Relaxed structures from a DFT study of the aqueous equilibrium [Cu(C5H7O2)(H2O)] ⇌ [Cu(C5H7O2)(OH)]⁻ + H⁺; ligand, in any protonation state: acetylacetonate

They can include metastable forms and fragments. Learned potentials proposed many of the starting structures.

A dissolved species (5 C, 1 Cu, 9 H and 3 O atoms, singlet), relaxed in B3LYP-D4 in a continuum of water:
18
pbc="F F F"
Cu -0.558 1.74 1.121
C 2.183 -0.169 -1.712
C 1.029 0.073 -0.764
O 0.975 1.225 -0.225
C 0.106 -0.98 -0.548
C -1.029 -0.972 0.283
C -1.881 -2.217 0.362
O -1.433 0.009 1.005
H 2.142 0.57 -2.529
H 3.134 -0.006 -1.177
H 2.179 -1.18 -2.14
H 0.297 -1.906 -1.09
H -1.924 -2.565 1.407
H -1.504 -3.03 -0.273
H -2.913 -1.972 0.061
O -0.43 3.614 1.764
H -0.847 3.803 2.621
H 0.474 3.963 1.832

A dissolved species (5 C, 1 Cu, 11 H and 4 O atoms, singlet), relaxed in B3LYP-D4 in a continuum of water:
21
pbc="F F F"
Cu 1.631 -0.159 0.696
C -0.436 2.003 -2.394
C -0.199 1.139 -1.175
O 1.024 0.979 -0.842
C -1.319 0.588 -0.516
C -1.334 -0.237 0.634
C -2.676 -0.7 1.162
O -0.312 -0.633 1.281
H 0.006 2.999 -2.228
H 0.084 1.561 -3.261
H -1.501 2.118 -2.635
H -2.291 0.832 -0.943
H -2.797 -0.351 2.201
H -3.52 -0.338 0.56
H -2.695 -1.802 1.188
O 2.208 -2.196 -0.417
O 3.22 -0.309 1.998
H 2.819 -2.707 0.136
H 1.405 -2.739 -0.451
H 2.958 -0.562 2.898
H 3.726 0.512 2.108

A dissolved species (5 C, 1 Cu, 13 H and 5 O atoms, singlet), relaxed in B3LYP-D4 in a continuum of water:
24
pbc="F F F"
Cu -0.1 -0.844 0.933
C 1.577 0.68 -1.843
C 0.417 -0.268 -1.638
O 0.48 -1.401 -2.199
C -0.745 0.06 -0.852
C -1.154 1.308 -0.26
C -0.272 2.536 -0.213
O -2.312 1.401 0.243
H 1.255 1.56 -2.422
H 1.977 1.045 -0.888
H 2.373 0.161 -2.394
H -1.574 -0.644 -0.992
H 0.714 2.315 0.218
H -0.105 2.924 -1.23
H -0.765 3.311 0.388
O 0.071 -2.918 0.061
O 1.257 -0.79 2.505
O -2.057 -0.648 2.054
H 0.206 -2.606 -0.865
H 0.894 -3.373 0.298
H 2.025 -1.373 2.387
H 0.87 -1.056 3.355
H -2.416 0.048 1.454
H -2.614 -1.427 1.9

A dissolved species (5 C, 1 Cu, 11 H and 4 O atoms, singlet), relaxed in B3LYP-D4 in a continuum of water:
21
pbc="F F F"
Cu 0.623 -0.075 1.147
C -1.949 -2.06 0.1
C -0.976 -1.215 -0.704
O -0.412 -1.739 -1.688
C -0.807 0.164 -0.276
C -0.221 1.237 -1.06
C 0.548 0.96 -2.328
O -0.343 2.429 -0.68
H -1.505 -3.047 0.3
H -2.25 -1.589 1.046
H -2.851 -2.223 -0.515
H -1.56 0.518 0.441
H 1.365 0.248 -2.142
H 0.953 1.899 -2.728
H -0.113 0.491 -3.074
O 0.75 2.098 1.855
O 1.876 -0.912 2.458
H 1.65 2.461 1.864
H 0.331 2.475 1.048
H 2.265 -1.765 2.203
H 2.624 -0.356 2.732

A dissolved species (5 C, 1 Cu, 9 H and 3 O atoms, singlet), relaxed in B3LYP-D4 in a continuum of water:
18
pbc="F F F"
Cu -1.6 2.266 -0.677
C -0.452 -1.58 -2.002
C -0.681 -0.435 -1.084
O -1.194 0.612 -1.503
C -0.252 -0.563 0.35
C 1.159 -0.022 0.582
C 1.755 -0.324 1.924
O 1.745 0.616 -0.278
H -0.715 -1.328 -3.037
H 0.603 -1.894 -1.929
H -1.053 -2.435 -1.648
H -0.287 -1.61 0.685
H 2.684 0.242 2.074
H 1.966 -1.406 1.974
H 1.029 -0.103 2.721
O -2.068 3.916 -0.022
H -1.713 4.024 0.873
H -0.927 0.023 0.998

A dissolved species with 12 outer waters (5 C, 1 Cu, 33 H and 15 O atoms, singlet), relaxed in B3LYP-D4 in a continuum of water:
54
pbc="F F F"
Cu 0.436 -0.221 0.453
C 3.339 -2.498 -1.904
C 2.06 -2.123 -1.201
O 2.035 -0.966 -0.654
C 0.983 -3.036 -1.198
C -0.262 -2.885 -0.568
C -1.291 -3.977 -0.694
O -0.619 -1.87 0.143
H 3.568 -1.738 -2.668
H 4.168 -2.482 -1.177
H 3.289 -3.488 -2.375
H 1.14 -3.969 -1.739
H -1.54 -4.358 0.311
H -0.949 -4.808 -1.323
H -2.217 -3.554 -1.115
O 0.401 1.621 1.103
H -0.153 1.809 1.917
H 1.305 2.027 1.221
O 4.292 1.89 -2.73
H 4.215 2.854 -2.675
H 3.37 1.565 -2.9
O -1.565 -2.477 2.649
H -0.778 -2.818 3.1
H -1.26 -2.268 1.733
O 1.839 0.753 -3.004
H 1.045 1.34 -3.027
H 1.789 0.262 -2.162
O -1.26 2.148 3.098
H -1.969 2.567 2.555
H -1.661 1.297 3.389
O -2.567 -0.222 3.715
H -2.876 -0.404 4.615
H -2.164 -1.07 3.383
O -2.852 -0.255 -0.559
H -2.162 -0.898 -0.293
H -3.388 -0.094 0.25
O 2.89 2.536 1.322
H 3.022 3.399 0.902
H 3.396 1.889 0.756
O -0.374 2.376 -3.185
H -0.131 3.305 -3.314
H -0.859 2.355 -2.32
O 4.164 0.697 -0.203
H 4.31 1.141 -1.069
H 3.446 0.043 -0.387
O -4.29 0.466 1.718
H -5.198 0.163 1.868
H -3.77 0.179 2.511
O -3.277 3.055 1.376
H -2.75 2.896 0.562
H -3.781 2.218 1.488
O -1.63 2.205 -0.77
H -0.854 2.111 -0.175
H -2.055 1.309 -0.75

A dissolved species with 12 outer waters (5 C, 1 Cu, 35 H and 16 O atoms, singlet), relaxed in B3LYP-D4 in a continuum of water:
57
pbc="F F F"
Cu -0.282 0.869 -0.074
C -1.219 2.434 -4.05
C -1.416 1.984 -2.622
O -0.362 1.651 -1.989
C -2.726 1.964 -2.089
C -3.122 1.553 -0.804
C -4.581 1.621 -0.427
O -2.334 1.106 0.107
H -0.534 3.298 -4.068
H -0.732 1.625 -4.619
H -2.16 2.708 -4.544
H -3.522 2.301 -2.753
H -4.696 2.279 0.45
H -5.214 1.993 -1.243
H -4.925 0.619 -0.125
O -0.124 -1.417 -0.18
O 1.294 1.287 1.193
H 0.574 -1.756 0.438
H -0.985 -1.624 0.253
H 1.341 0.661 1.958
H 2.121 1.176 0.658
O -2.263 1.936 2.718
H -1.459 2.505 2.682
H -2.406 1.666 1.78
O 0.984 -1.938 -2.592
H 0.456 -1.799 -1.765
H 0.36 -2.272 -3.254
O -2.558 -1.464 1.155
H -2.67 -0.559 0.788
H -2.246 -1.29 2.07
O 4.077 -1.706 0.146
H 3.8 -2.306 -0.587
H 3.877 -0.793 -0.163
O 3.06 -3.552 -1.682
H 2.327 -3.028 -2.079
H 2.616 -4.099 -0.996
O 1.806 -2.336 1.513
H 1.646 -1.733 2.274
H 2.666 -2.052 1.108
O 3.341 0.884 -0.544
H 2.878 0.837 -1.429
H 4.041 1.546 -0.645
O 1.984 0.656 -2.857
H 1.141 1.132 -2.648
H 1.705 -0.287 -2.861
O -1.535 -0.492 3.606
H -1.828 0.434 3.373
H -1.929 -0.689 4.469
O 1.148 -0.4 3.332
H 1.595 -0.186 4.164
H 0.177 -0.446 3.536
O 0.068 3.446 2.407
H 0.623 2.76 1.969
H 0.544 3.675 3.219
O 1.687 -4.85 0.421
H 1.685 -4.035 0.975
H 2.205 -5.496 0.925

A dissolved species (5 C, 1 Cu, 8 H and 3 O atoms, charge -1, singlet), relaxed in B3LYP-D4 in a continuum of water:
17
pbc="F F F"
Cu -1.049 1.375 1.817
C 2.481 0.61 -0.977
C 1.154 0.505 -0.251
O 0.925 1.359 0.654
C 0.27 -0.541 -0.633
C -0.998 -0.822 -0.101
C -1.771 -2.001 -0.648
O -1.598 -0.172 0.831
H 3.302 0.512 -0.248
H 2.568 1.613 -1.427
H 2.603 -0.15 -1.761
H 0.615 -1.203 -1.426
H -1.983 -2.71 0.169
H -1.232 -2.525 -1.448
H -2.743 -1.654 -1.034
O -0.877 2.856 2.965
H -1.666 2.948 3.518

A dissolved species (5 C, 1 Cu, 8 H and 3 O atoms, charge -1, singlet), relaxed in B3LYP-D4 in a continuum of water:
17
pbc="F F F"
Cu -2.143 1.258 -0.615
C 2.361 0.589 -1.056
C 0.911 0.476 -0.626
O 0.091 1.283 -1.152
C 0.579 -0.522 0.329
C -0.689 -0.801 0.863
C -0.822 -1.917 1.874
O -1.786 -0.196 0.582
H 2.724 1.608 -0.841
H 3.015 -0.139 -0.557
H 2.428 0.446 -2.147
H 1.399 -1.143 0.689
H 0.135 -2.407 2.093
H -1.245 -1.515 2.809
H -1.535 -2.669 1.496
O -3.038 2.602 -1.591
H -2.386 3.048 -2.151

A dissolved species (5 C, 1 Cu, 8 H and 3 O atoms, charge -1, singlet), relaxed in B3LYP-D4 in a continuum of water:
17
pbc="F F F"
Cu -1.26 2.246 -0.489
C 0.287 -1.827 -1.768
C 0.923 -2.105 -0.423
O 1.526 -3.2 -0.264
C 0.847 -1.159 0.649
C 0.233 0.092 0.656
C 0.283 0.926 1.913
O -0.388 0.595 -0.363
H 0.699 -0.907 -2.21
H 0.464 -2.674 -2.444
H -0.796 -1.66 -1.659
H 1.341 -1.467 1.573
H 0.824 0.43 2.729
H -0.745 1.151 2.243
H 0.768 1.892 1.691
O -2.082 3.887 -0.683
H -2.923 3.778 -1.151

A dissolved species (5 C, 1 Cu, 8 H and 3 O atoms, charge -1, singlet), relaxed in B3LYP-D4 in a continuum of water:
17
pbc="F F F"
Cu -0.206 -1.399 1.035
C 2.02 1.232 0.537
C 1.634 0.058 -0.333
O 2.539 -0.626 -0.855
C 0.232 -0.276 -0.571
C -0.881 0.66 -0.474
C -2.173 0.247 -1.157
O -0.843 1.771 0.093
H 1.819 2.167 -0.011
H 1.423 1.27 1.459
H 3.09 1.178 0.777
H 0.106 -1.037 -1.352
H -2.187 -0.812 -1.447
H -3.027 0.465 -0.498
H -2.29 0.862 -2.066
O -0.61 -2.411 2.549
H -0.646 -3.35 2.316

A dissolved species (5 C, 1 Cu, 8 H and 3 O atoms, charge -1, singlet), relaxed in B3LYP-D4 in a continuum of water:
17
pbc="F F F"
Cu -0.297 2.4 -0.668
C 1.59 -1.683 -1.459
C 0.788 -0.546 -0.858
O 0.848 0.573 -1.444
C 0.031 -0.816 0.315
C -0.772 0.08 1.037
C -1.492 -0.42 2.269
O -0.971 1.319 0.763
H 2.655 -1.397 -1.491
H 1.268 -1.843 -2.502
H 1.487 -2.624 -0.902
H 0.081 -1.835 0.701
H -1.18 0.177 3.143
H -1.299 -1.481 2.471
H -2.577 -0.266 2.146
O 0.138 3.769 -1.885
H -0.301 4.594 -1.638

A dissolved species with 12 outer waters (5 C, 1 Cu, 32 H and 15 O atoms, charge -1, singlet), relaxed in B3LYP-D4 in a continuum of water:
53
pbc="F F F"
Cu -0.738 -0.098 0.143
C 0.732 -0.378 -3.867
C 0.057 -0.832 -2.599
O -0.099 0.084 -1.704
C -0.34 -2.17 -2.47
C -0.976 -2.769 -1.354
C -1.316 -4.239 -1.418
O -1.283 -2.155 -0.285
H 1.725 0.031 -3.62
H 0.149 0.442 -4.317
H 0.844 -1.188 -4.599
H -0.134 -2.82 -3.32
H -0.811 -4.762 -0.589
H -1.025 -4.701 -2.369
H -2.401 -4.368 -1.266
O -0.796 0.496 1.964
H -1.516 0.061 2.462
O -1.598 2.97 1.686
H -1.307 2.005 1.828
H -2.108 3.215 2.472
O -2.352 -3.236 1.91
H -3.142 -3.738 1.662
H -1.974 -2.9 1.051
O 0.832 4.274 1.319
H 1.068 4.142 0.37
H -0.076 3.905 1.415
O 1.622 3.706 -1.294
H 0.78 3.418 -1.73
H 2.07 2.857 -1.102
O -2.8 3.225 -0.737
H -2.41 3.164 0.173
H -3.118 4.136 -0.816
O 2.515 -1.744 0.342
H 2.541 -0.834 -0.021
H 1.944 -1.675 1.144
O -0.666 2.689 -2.422
H -0.455 1.748 -2.22
H -1.435 2.901 -1.841
O 0.916 -1.562 2.609
H 0.311 -0.796 2.422
H 1.455 -1.278 3.362
O 1.694 1.687 1.993
H 1.485 2.639 1.854
H 0.811 1.261 2.102
O 2.38 0.984 -0.581
H 2.127 1.228 0.346
H 1.536 0.752 -1.02
O -2.837 -0.962 3.356
H -3.715 -0.633 3.111
H -2.728 -1.801 2.84
O 5.042 -2.469 1.124
H 4.133 -2.181 0.856
H 5.387 -1.73 1.646

A dissolved species with 12 outer waters (5 C, 1 Cu, 32 H and 15 O atoms, charge -1, singlet), relaxed in B3LYP-D4 in a continuum of water:
53
pbc="F F F"
Cu 0.32 -0.791 -1.152
C 2.021 2.168 -1.276
C 1.912 1.043 -2.272
O 2.958 0.573 -2.777
C 0.622 0.497 -2.67
C -0.667 1.133 -2.496
C -1.825 0.569 -3.293
O -0.899 2.121 -1.753
H 1.658 3.095 -1.75
H 1.391 1.993 -0.395
H 3.067 2.301 -0.975
H 0.685 -0.188 -3.523
H -1.584 -0.381 -3.787
H -2.697 0.437 -2.634
H -2.102 1.31 -4.061
O 0.063 -1.874 0.349
H -0.262 -2.768 0.118
O -2.517 3.706 1.73
H -3.285 4.284 1.607
H -2.719 2.892 1.196
O -0.314 1.002 3.533
H -0.218 0.559 4.39
H 0.598 1.001 3.142
O -3.729 -2.159 2.307
H -2.973 -1.527 2.157
H -3.475 -2.678 3.085
O -2.855 1.508 0.171
H -2.222 1.733 -0.545
H -2.429 0.767 0.671
O -0.381 4.319 -0.016
H -1.12 4.179 0.616
H -0.434 3.554 -0.621
O 5.169 0.336 -1.233
H 5.938 0.251 -1.816
H 4.404 0.517 -1.839
O 2.118 0.94 2.306
H 2.87 1.185 2.865
H 2.259 -0.023 2.084
O 2.336 -1.671 1.699
H 3.062 -1.809 1.049
H 1.487 -1.811 1.182
O -1.731 -0.478 1.683
H -1.236 0.007 2.386
H -1.045 -1.027 1.186
O -3.646 -3.652 0.019
H -3.714 -3.147 0.87
H -4.29 -4.372 0.099
O -1.043 -4.436 -0.324
H -1.997 -4.212 -0.181
H -0.841 -5.103 0.349
O 4.437 -2.051 -0.098
H 4.158 -2.618 -0.833
H 4.72 -1.204 -0.525
